Relaxed crystal structures

Cs2Hg(SeO3)2 (R-3m), relaxed in r2SCAN:
{"group": "R-3m", "cell": {"a": 5.895, "c": 21.041}, "sites": [["Cs", "6c", 0, 0, 0.1993], ["Hg", "3a", 0, 0, 0], ["Se", "6c", 0, 0, 0.3722], ["O", "18h", 0.1509, 0.8491, 0.593]]}

Hf2HgSe (P63/mmc), relaxed in r2SCAN:
{"group": "P6_3/mmc", "cell": {"a": 3.39, "c": 16.627}, "sites": [["Hf", "4f", "1/3", "2/3", 0.1388], ["Hg", "2a", 0, 0, 0], ["Se", "2d", "2/3", "1/3", 0.25]]}

Hf2HgSe (P-6m2), relaxed in r2SCAN:
{"group": "P-6m2", "cell": {"a": 3.375, "c": 8.406}, "sites": [["Hf", "2h", "1/3", "2/3", 0.2797], ["Hg", "1a", 0, 0, 0], ["Se", "1b", 0, 0, 0.5]]}

HgZr5Se4 (R3m), relaxed in r2SCAN:
{"group": "R3m", "cell": {"a": 3.536, "c": 57.327}, "sites": [["Hg", "3a", 0, 0, 0], ["Zr", "3a", 0, 0, 0.3721], ["Zr", "3a", 0, 0, 0.4359], ["Zr", "3a", 0, 0, 0.4998], ["Zr", "3a", 0, 0, 0.5637], ["Zr", "3a", 0, 0, 0.6273], ["Se", "3a", 0, 0, 0.0705], ["Se", "3a", 0, 0, 0.1345], ["Se", "3a", 0, 0, 0.1985], ["Se", "3a", 0, 0, 0.2625]]}

Hf6Hg2Se (P-62m), relaxed in r2SCAN:
{"group": "P-62m", "cell": {"a": 7.82, "c": 3.529}, "sites": [["Hf", "3g", 0.2583, 0, 0.5], ["Hf", "3f", 0.6113, 0, 0], ["Se", "1a", 0, 0, 0], ["Hg", "2d", "1/3", "2/3", 0.5]]}

Zr6CoHgSe (P-6), relaxed in r2SCAN:
{"group": "P-6", "cell": {"a": 7.781, "c": 3.47}, "sites": [["Zr", "3k", 0.2409, -0.0037, 0.5], ["Zr", "3j", 0.6079, 0.0234, 0], ["Co", "1a", 0, 0, 0], ["Hg", "1d", "1/3", "2/3", 0.5], ["Se", "1f", "2/3", "1/3", 0.5]]}

HfIr (Pm-3m), no spin, relaxed in r2SCAN:
{"group": "Pm-3m", "cell": {"a": 3.268}, "sites": [["Hf", "1a", 0, 0, 0], ["Ir", "1b", 0.5, 0.5, 0.5]]}
